Relaxed crystal structures

Sr3Ge2O7 (I4/mmm), no spin, relaxed in r2SCAN:
{"group": "I4/mmm", "cell": {"a": 3.823, "c": 19.939}, "sites": [["Sr", "2a", 0, 0, 0], ["Sr", "4e", 0, 0, 0.1838], ["Ge", "4e", 0, 0, 0.404], ["O", "2b", 0, 0, 0.5], ["O", "4e", 0, 0, 0.3094], ["O", "8g", 0, 0.5, 0.0947]]}

Sr3Si2O7 (I4/mmm), no spin, relaxed in r2SCAN:
{"group": "I4/mmm", "cell": {"a": 3.685, "c": 19.557}, "sites": [["Sr", "2a", 0, 0, 0], ["Sr", "4e", 0, 0, 0.1836], ["Si", "4e", 0, 0, 0.4064], ["O", "2b", 0, 0, 0.5], ["O", "4e", 0, 0, 0.3149], ["O", "8g", 0, 0.5, 0.093]]}

Sr3CaIr2O9 (P21/c), relaxed in r2SCAN:
{"group": "P2_1/c", "cell": {"a": 13.998, "b": 5.72, "c": 9.877, "beta": 89.95}, "sites": [["Sr", "4e", 0.0789, 0.034, 0.6686], ["Sr", "4e", 0.2521, 0.5342, 0.496], ["Sr", "4e", 0.4168, 0.0318, 0.3339], ["Ca", "2a", 0, 0, 0], ["Ca", "2b", 0.5, 0, 0], ["Ir", "4e", 0.1717, 0.5013, 0.8315], ["Ir", "4e", 0.3276, 0.0024, 0.665], ["O", "4e", 0.0712, 0.1971, 0.3986], ["O", "4e", 0.0947, 0.7308, 0.3744], ["O", "4e", 0.1147, 0.0125, 0.1559], ["O", "4e", 0.2255, 0.512, 0.0221], ["O", "4e", 0.2497, 0.2158, 0.7852], ["O", "4e", 0.2749, 0.7148, 0.7605], ["O", "4e", 0.3832, 0.2321, 0.0774], ["O", "4e", 0.4056, 0.6983, 0.0548], ["O", "4e", 0.4272, 0.0117, 0.799]]}

Sr3Ca3Ru4O14 (P1), relaxed in r2SCAN:
{"group": "P1", "cell": {"a": 5.521, "b": 5.526, "c": 10.305, "alpha": 105.54, "beta": 90.38, "gamma": 90.04}, "sites": [["Sr", "1a", 0, 0, 0], ["Sr", "1a", 0.0518, 0.1887, 0.3772], ["Sr", "1a", 0.5481, 0.6759, 0.3743], ["Ca", "1a", 0.4828, 0.4785, 1.0012], ["Ca", "1a", 0.4829, 0.8518, 0.7499], ["Ca", "1a", 0.9825, 0.382, 0.7504], ["Ru", "1a", 0.0195, 0.5829, 0.1765], ["Ru", "1a", 0.0218, 0.7813, 0.5756], ["Ru", "1a", 0.5213, 0.0802, 0.1771], ["Ru", "1a", 0.5229, 0.2814, 0.578], ["O", "1a", 0.0119, 0.7358, 0.3776], ["O", "1a", 0.0395, 0.4454, 0.9762], ["O", "1a", 0.0439, 0.8135, 0.7671], ["O", "1a", 0.2329, 0.0899, 0.6058], ["O", "1a", 0.2433, 0.8497, 0.1605], ["O", "1a", 0.3019, 0.3734, 0.1991], ["O", "1a", 0.3147, 0.5578, 0.5507], ["O", "1a", 0.5166, 0.0371, 0.9777], ["O", "1a", 0.5226, 0.129, 0.3784], ["O", "1a", 0.5401, 0.4414, 0.7757], ["O", "1a", 0.7311, 0.0081, 0.6089], ["O", "1a", 0.7326, 0.7796, 0.1485], ["O", "1a", 0.8017, 0.3119, 0.1995], ["O", "1a", 0.8116, 0.4777, 0.5534]]}
